Relaxed structures from a DFT study of interstitial H in amorphous InGaZnO4 (cooled at 270 K/ps)

They can include metastable forms and reference structures, such as a clean host or a free molecule. Learned potentials proposed many of the starting structures, and made any amorphous part.

A periodic cell (24 Ga, 24 In, 96 O and 24 Zn atoms), relaxed in r2SCAN:
168
Lattice="13.0541 0 0 0 13.0541 0 0 0 13.0541" pbc="T T T"
O 11.21 4.098 0.15
O 9.554 2.063 0.34
O 4.348 11.788 0.287
O 9.991 11.789 0.429
In 4.741 6.926 0.494
O 7.211 10.248 0.628
O 9.641 8.146 0.744
Zn 3.755 3.42 1.009
Zn 6.649 4.589 0.976
O 0.271 12.17 0.962
In 2.485 12.594 0.99
O 2.133 10.043 1.135
Ga 11.339 2.461 1.172
O 0.196 2.574 1.207
O 4.719 9.207 1.249
Zn 9.363 0.318 1.282
In 9.169 10.104 1.276
O 8.716 4.897 1.367
Ga 0.338 10.178 1.493
O 3.101 1.573 1.645
Zn 6.612 1.667 1.714
O 6.306 6.342 1.743
Zn 12.249 6.994 1.779
In 5.618 11.043 1.897
O 0.393 5.339 2.019
Zn 9.294 6.693 1.97
O 3.064 7.071 1.986
O 5.656 3.294 2.082
Ga 3.122 8.909 2.201
O 11.058 0.659 2.417
O 12.909 8.633 2.439
O 5.747 0.081 2.526
O 2.862 4.282 2.63
Ga 12.586 12.771 2.575
O 8.258 1.083 2.688
In 1.637 2.494 2.849
Ga 1.993 5.892 2.839
O 10.984 3.233 2.92
O 3.168 12.083 2.894
Zn 9.259 4.276 3.072
O 10.963 6.284 3.105
O 9.999 10.078 3.151
Zn 4.078 0.714 3.325
O 0.014 11.099 3.287
Ga 6.624 6.428 3.514
Zn 4.551 3.88 3.631
O 6.937 10.919 3.602
O 0.679 0.648 3.726
In 12.373 4.707 3.792
O 8.421 6.132 3.757
In 9.915 1.579 4.026
O 3.353 9.109 3.952
In 11.912 9.374 4.086
Zn 1.735 11.987 4.108
O 6.298 8.094 4.176
In 7.069 13.025 4.199
O 3.544 2.282 4.351
O 5.172 5.608 4.376
O 1.029 6.24 4.394
O 0.712 3.264 4.646
O 9.055 3.385 4.747
Ga 9.403 10.895 4.674
O 9.087 12.716 4.9
Ga 6.69 9.694 4.973
In 4.465 7.671 5.135
In 10.002 6.457 5.156
Zn 12.986 1.599 5.328
Zn 2.305 9.697 5.449
O 6.954 1.834 5.488
O 10.862 8.289 5.54
O 11.086 10.936 5.542
O 5.327 12.75 5.479
O 11.433 4.987 5.647
O 0.428 9.054 5.598
O 11.131 1.458 5.833
O 8.3 9.956 5.817
Ga 1.176 7.307 5.873
O 2.389 11.556 5.871
O 5.189 9.644 6.044
In 2.558 2.873 6.128
Ga 7.86 3.319 6.1
O 2.822 7.99 6.333
O 3.221 4.833 6.367
Zn 5.053 5.037 6.368
Zn 4.367 11.417 6.489
Zn 10.662 12.564 6.508
Ga 5.654 1.136 6.562
O 6.826 4.623 6.751
O 1.157 1.244 6.853
O 8.986 6.918 6.92
Zn 9.482 8.786 6.885
Zn 12.243 10.013 6.858
O 5.353 6.943 7.101
O 4.248 2.125 7.198
Zn 1.139 12.364 7.154
In 12.566 4.708 7.295
O 0.782 6.421 7.447
Ga 10.446 2.076 7.491
O 8.976 3.181 7.68
O 12.249 12.023 7.654
O 1.274 3.67 7.86
In 7.263 6.452 7.869
O 9.802 0.438 8.023
Zn 2.467 5.359 8.043
In 4.92 8.796 8.089
O 6.333 0.768 8.251
O 4.753 10.897 8.336
O 11.818 2.908 8.401
O 12.636 9.079 8.502
Ga 0.98 1.995 8.632
O 9.77 9.721 8.64
O 1.897 11.62 8.693
O 6.976 8.482 8.759
Zn 8.081 0.197 8.919
O 11.833 5.594 9.092
Zn 12.932 7.165 9.089
In 4.63 1.606 9.194
O 3.187 8.53 9.167
Ga 8.507 3.631 9.438
Ga 11.864 12.632 9.379
O 7.54 5.175 9.543
Ga 8.113 9.734 9.491
In 1.558 9.78 9.535
O 2.578 1.712 9.611
O 7.457 11.472 9.59
Ga 11.291 9.649 9.668
O 0.148 0.806 9.81
O 3.025 5.514 9.838
Ga 5.608 11.409 9.834
Ga 11.709 4.04 10.012
O 8.007 1.977 10.291
O 12.268 11.048 10.403
In 2.334 12.716 10.371
O 4.64 12.889 10.475
O 10.028 3.563 10.61
Zn 2.856 7.269 10.573
O 0.856 7.997 10.608
O 10.429 12.819 10.565
O 5.176 2.961 10.656
O 11.139 8.357 10.985
O 0.024 3.663 11.115
O 5.501 10.131 11.224
In 3.589 4.205 11.264
Zn 7.32 5.978 11.319
O 8.449 9.128 11.263
O 2.22 10.788 11.263
In 10.05 1.554 11.443
Ga 6.748 2.59 11.569
O 9.266 6.093 11.788
Ga 9.65 7.839 11.959
Ga 12.744 8.305 12.017
O 2.178 0.516 12.233
In 0.733 1.947 12.183
O 7.55 4.103 12.244
O 6.366 7.404 12.162
Ga 6.792 9.194 12.185
Zn 5.111 0.111 12.338
O 3.383 7.837 12.273
In 3.658 9.898 12.413
In 11.771 11.917 12.351
O 11.886 1.052 12.502
O 2.14 3.675 12.661
O 6.427 1.324 12.832
Ga 9.456 4.478 12.752
O 4.694 4.839 12.936
O 12.608 6.756 12.939
In 0.199 4.731 13.032
O 12.423 9.862 12.971
